Relaxed crystal structures

SrTh2GeSe3 (Cc), relaxed in r2SCAN+rVV10:
{"group": "Cc", "cell": {"a": 8.987, "b": 12.724, "c": 7.748, "beta": 124.62}, "sites": [["Sr", "4a", 0.75, 0.872, 0.25], ["Th", "4a", 0.9443, 0.1902, 0.3635], ["Th", "4a", 0.3139, 0.0609, 0.1398], ["Ge", "4a", 0.821, 0.6652, 0.5031], ["Se", "4a", 0.001, -0.0019, 0.1492], ["Se", "4a", 0.6105, 0.2535, 0.3476], ["Se", "4a", 0.5699, 0.0782, 0.0075]]}

La2ThGeSe3 (Cc), relaxed in r2SCAN+rVV10:
{"group": "Cc", "cell": {"a": 9.08, "b": 12.734, "c": 7.834, "beta": 125.8}, "sites": [["Th", "4a", 0.75, 0.8677, 0.25], ["La", "4a", 0.948, 0.1917, 0.3693], ["La", "4a", 0.3163, 0.0584, 0.1226], ["Ge", "4a", 0.8368, 0.6729, 0.4964], ["Se", "4a", -0.0044, -0.0008, 0.1405], ["Se", "4a", 0.6039, 0.25, 0.3501], ["Se", "4a", 0.5873, 0.073, 0.0041]]}

Ac2ThGeSe3 (Cc), relaxed in r2SCAN+rVV10:
{"group": "Cc", "cell": {"a": 9.323, "b": 13.021, "c": 8.041, "beta": 126.21}, "sites": [["Th", "4a", 0.75, 0.8653, 0.25], ["Ac", "4a", 0.9522, 0.1914, 0.3719], ["Ac", "4a", 0.3188, 0.0579, 0.1211], ["Ge", "4a", 0.8453, 0.6759, 0.4964], ["Se", "4a", -0.0079, 0.0005, 0.1343], ["Se", "4a", 0.6058, 0.2496, 0.3531], ["Se", "4a", 0.5946, 0.0709, 0.0085]]}

Th3Ge2Se2 (Fdd2), relaxed in r2SCAN+rVV10:
{"group": "Fdd2", "cell": {"a": 12.562, "b": 12.612, "c": 8.936}, "sites": [["Th", "8a", 0, 0, 0], ["Th", "16b", 0.058, 0.1824, 0.6371], ["Ge", "16b", 0.1237, 0.2043, 0.9598], ["Se", "16b", 0.05, 0.1235, 0.3054]]}

LaCuGeSe4 (I-4), relaxed in r2SCAN+rVV10:
{"group": "I-4", "cell": {"a": 6.691, "c": 7.814}, "sites": [["La", "2a", 0, 0, 0], ["Ge", "2b", 0, 0, 0.5], ["Cu", "2c", 0, 0.5, 0.25], ["Se", "8g", 0.1986, 0.207, 0.3247]]}

LuCuGeSe4 (Imma), relaxed in r2SCAN+rVV10:
{"group": "Imma", "cell": {"a": 7.675, "b": 7.683, "c": 10.957}, "sites": [["Ge", "4a", 0, 0, 0], ["Lu", "4d", 0.25, 0.25, 0.75], ["Cu", "4e", 0, 0.25, 0.3716], ["Se", "8h", 0, 0.0034, 0.2383], ["Se", "8i", 0.2613, 0.25, 0.4963]]}

Y2ThGeSe3 (Cc), relaxed in r2SCAN+rVV10:
{"group": "Cc", "cell": {"a": 8.749, "b": 12.439, "c": 7.58, "beta": 125.42}, "sites": [["Th", "4a", 0.75, 0.8658, 0.25], ["Y", "4a", 0.9497, 0.1903, 0.368], ["Y", "4a", 0.3173, 0.0575, 0.1258], ["Ge", "4a", 0.8302, 0.6698, 0.4976], ["Se", "4a", 0.0035, -0.0017, 0.1409], ["Se", "4a", 0.6191, 0.254, 0.3515], ["Se", "4a", 0.5782, 0.0736, 0.004]]}
